Relaxed surfaces of TiO2 (Pnma)

Miller indices refer to the conventional cell with roughly a = 9.5 Å, b = 3.0 Å, c = 4.9 Å. A slab's termination, or an adsorbate's site, needn't be the most stable one. Unless it was free, the lattice is the bulk crystal's, which may come from another functional.

A (001) slab with H2O added as an adsorbate (2 H, 33 O and 16 Ti atoms), relaxed in r2SCAN+U with the first 16 atoms held:
51
Lattice="5.9448 0 0 0 9.4566 0 0 0 24.0086" pbc="T T F"
O 0.736 0.374 6.188
O 3.709 0.375 6.187
O 2.223 7.325 6.287
O 5.196 7.325 6.287
Ti 0.736 7.991 7.093
Ti 3.708 7.991 7.092
Ti 2.224 1.103 7.211
Ti 5.196 1.102 7.21
O 0.736 2.21 7.905
O 3.709 2.21 7.906
O 2.226 9.114 8.18
O 5.196 9.113 8.179
O 2.225 4.435 8.568
O 5.196 4.435 8.567
O 0.736 6.875 8.682
O 3.709 6.872 8.681
Ti 0.733 3.488 9.38
Ti 3.719 3.488 9.38
Ti 2.224 6.082 9.713
Ti 5.196 6.078 9.65
O 5.196 2.615 10.366
O 2.223 2.675 10.406
O 0.733 5.121 10.493
O 3.713 5.123 10.496
O 0.797 0.426 11.119
O 3.649 0.431 11.116
O 2.221 7.438 11.092
O 5.201 7.404 11.078
Ti 5.195 1.385 11.924
Ti 2.227 1.502 11.887
Ti 0.703 8.182 12.091
Ti 3.747 8.173 12.09
O 0.727 2.187 12.9
O 3.716 2.188 12.902
O 5.194 9.151 12.941
O 2.226 9.15 13.131
O 5.189 4.426 13.349
O 3.719 6.901 13.43
O 0.726 6.917 13.46
O 2.225 4.445 13.56
H 2.218 8.948 14.099
Ti 5.187 5.886 14.266
Ti 0.775 3.388 14.51
Ti 3.659 3.396 14.511
Ti 2.206 6.082 14.598
O 2.221 2.624 15.328
O 5.19 2.733 15.283
O 0.674 5.225 15.391
O 3.761 5.249 15.399
O 2.21 7.721 15.545
H 2.63 8.012 16.356

A (001) slab with H2O added as an adsorbate (2 H, 33 O and 16 Ti atoms), relaxed in r2SCAN+U with the first 16 atoms held:
51
Lattice="5.9448 0 0 0 9.4566 0 0 0 24.0086" pbc="T T F"
O 0.736 0.374 6.188
O 3.709 0.375 6.187
O 2.223 7.325 6.287
O 5.196 7.325 6.287
Ti 0.736 7.991 7.093
Ti 3.708 7.991 7.092
Ti 2.224 1.103 7.211
Ti 5.196 1.102 7.21
O 0.736 2.21 7.905
O 3.709 2.21 7.906
O 2.226 9.114 8.18
O 5.196 9.113 8.179
O 2.225 4.435 8.568
O 5.196 4.435 8.567
O 0.736 6.875 8.682
O 3.709 6.872 8.681
Ti 0.737 3.495 9.37
Ti 3.712 3.495 9.37
Ti 2.224 6.09 9.699
Ti 5.196 6.093 9.689
O 2.224 2.639 10.375
O 5.197 2.631 10.369
O 0.737 5.118 10.496
O 3.71 5.119 10.497
O 0.746 0.42 11.033
O 3.702 0.421 11.035
O 2.224 7.396 11.111
O 5.196 7.387 11.111
Ti 2.224 1.395 11.841
Ti 5.197 1.391 11.852
Ti 0.734 8.233 12.104
Ti 3.711 8.233 12.111
O 0.74 2.161 12.867
O 3.707 2.161 12.868
O 5.196 9.169 12.938
O 2.222 9.156 12.979
O 5.194 4.382 13.328
O 2.229 4.422 13.428
O 0.731 6.915 13.51
O 3.724 6.917 13.511
Ti 5.2 5.856 14.247
Ti 3.699 3.316 14.448
Ti 2.224 5.922 14.397
Ti 0.749 3.314 14.45
H 2.137 8.55 14.977
O 2.226 2.616 15.268
O 5.195 2.649 15.254
O 0.706 5.154 15.338
O 3.741 5.174 15.349
O 2.115 7.831 15.637
H 2.746 8.069 16.323

A (001) slab with NH3 added as an adsorbate (3 H, 1 N, 32 O and 16 Ti atoms), relaxed in r2SCAN+U with the first 16 atoms held:
52
Lattice="5.9448 0 0 0 9.4566 0 0 0 24.0086" pbc="T T F"
O 0.736 0.374 6.188
O 3.709 0.375 6.187
O 2.223 7.325 6.287
O 5.196 7.325 6.287
Ti 0.736 7.991 7.093
Ti 3.708 7.991 7.092
Ti 2.224 1.103 7.211
Ti 5.196 1.102 7.21
O 0.736 2.21 7.905
O 3.709 2.21 7.906
O 2.226 9.114 8.18
O 5.196 9.113 8.179
O 2.225 4.435 8.568
O 5.196 4.435 8.567
O 0.736 6.875 8.682
O 3.709 6.872 8.681
Ti 0.738 3.494 9.369
Ti 3.711 3.494 9.369
Ti 2.224 6.088 9.699
Ti 5.196 6.09 9.692
O 2.224 2.631 10.365
O 5.197 2.628 10.365
O 0.737 5.115 10.496
O 3.709 5.115 10.497
O 0.738 0.405 11.024
O 3.708 0.405 11.024
O 2.224 7.377 11.127
O 5.196 7.367 11.132
Ti 2.224 1.382 11.829
Ti 5.196 1.384 11.841
Ti 0.738 8.233 12.116
Ti 3.71 8.233 12.116
O 0.742 2.15 12.855
O 3.704 2.15 12.854
O 5.196 9.166 12.943
O 2.224 9.161 12.956
O 5.196 4.365 13.302
O 2.223 4.402 13.439
O 0.734 6.929 13.552
O 3.711 6.93 13.552
Ti 5.196 5.829 14.229
Ti 0.754 3.299 14.44
Ti 3.692 3.299 14.44
Ti 2.224 5.925 14.402
O 5.196 2.629 15.239
O 2.224 2.596 15.27
O 0.688 5.137 15.339
O 3.757 5.137 15.339
H 2.226 8.519 15.36
N 2.222 7.664 15.914
H 1.407 7.695 16.515
H 3.032 7.692 16.522

A (001) slab (32 O and 16 Ti atoms), relaxed in r2SCAN+U with the first 16 atoms held:
48
Lattice="5.9448 0 0 0 9.4566 0 0 0 24.0086" pbc="T T F"
O 0.736 0.374 6.188
O 3.709 0.375 6.187
O 2.223 7.325 6.287
O 5.196 7.325 6.287
Ti 0.736 7.991 7.093
Ti 3.708 7.991 7.092
Ti 2.224 1.103 7.211
Ti 5.196 1.102 7.21
O 0.736 2.21 7.905
O 3.709 2.21 7.906
O 2.226 9.114 8.18
O 5.196 9.113 8.179
O 2.225 4.435 8.568
O 5.196 4.435 8.567
O 0.736 6.875 8.682
O 3.709 6.872 8.681
Ti 0.738 3.496 9.363
Ti 3.711 3.496 9.364
Ti 2.224 6.091 9.702
Ti 5.196 6.092 9.701
O 2.224 2.62 10.353
O 5.197 2.62 10.353
O 0.737 5.111 10.496
O 3.71 5.112 10.497
O 0.738 0.383 11.012
O 3.709 0.383 11.012
O 2.224 7.349 11.156
O 5.196 7.349 11.156
Ti 2.224 1.364 11.807
Ti 5.196 1.364 11.808
Ti 0.738 8.225 12.145
Ti 3.71 8.225 12.145
O 0.737 2.146 12.826
O 3.709 2.146 12.826
O 2.224 9.164 12.942
O 5.196 9.164 12.941
O 2.224 4.386 13.328
O 5.196 4.389 13.327
O 0.736 6.94 13.604
O 3.709 6.94 13.604
Ti 2.224 5.832 14.298
Ti 5.196 5.833 14.298
Ti 0.737 3.265 14.415
Ti 3.709 3.265 14.415
O 2.224 2.596 15.22
O 5.196 2.599 15.221
O 0.737 5.103 15.321
O 3.708 5.103 15.321
